Relaxed crystal structures

Lu3Cu4Sn4 (Immm), relaxed in r2SCAN:
{"group": "Immm", "cell": {"a": 4.38, "b": 6.879, "c": 14.415}, "sites": [["Lu", "2a", 0, 0, 0], ["Lu", "4j", 0.5, 0, 0.3693], ["Cu", "8l", 0, 0.3102, 0.3276], ["Sn", "4h", 0, 0.2042, 0.5], ["Sn", "4i", 0, 0, 0.2158]]}

CeCuSn (P63/mmc), relaxed in r2SCAN:
{"group": "P6_3/mmc", "cell": {"a": 4.533, "c": 8.239}, "sites": [["Ce", "2a", 0, 0, 0], ["Cu", "2c", "1/3", "2/3", 0.25], ["Sn", "2d", "1/3", "2/3", 0.75]]}

Cu10Sn3 (P63/m), relaxed in PBEsol:
{"group": "P6_3/m", "cell": {"a": 7.233, "c": 7.84}, "sites": [["Cu", "2b", 0, 0, 0], ["Cu", "2c", "1/3", "2/3", 0.25], ["Cu", "4f", "1/3", "2/3", 0.5774], ["Cu", "12i", 0.0285, 0.3584, 0.0833], ["Sn", "6h", 0.315, 0.2916, 0.25]]}
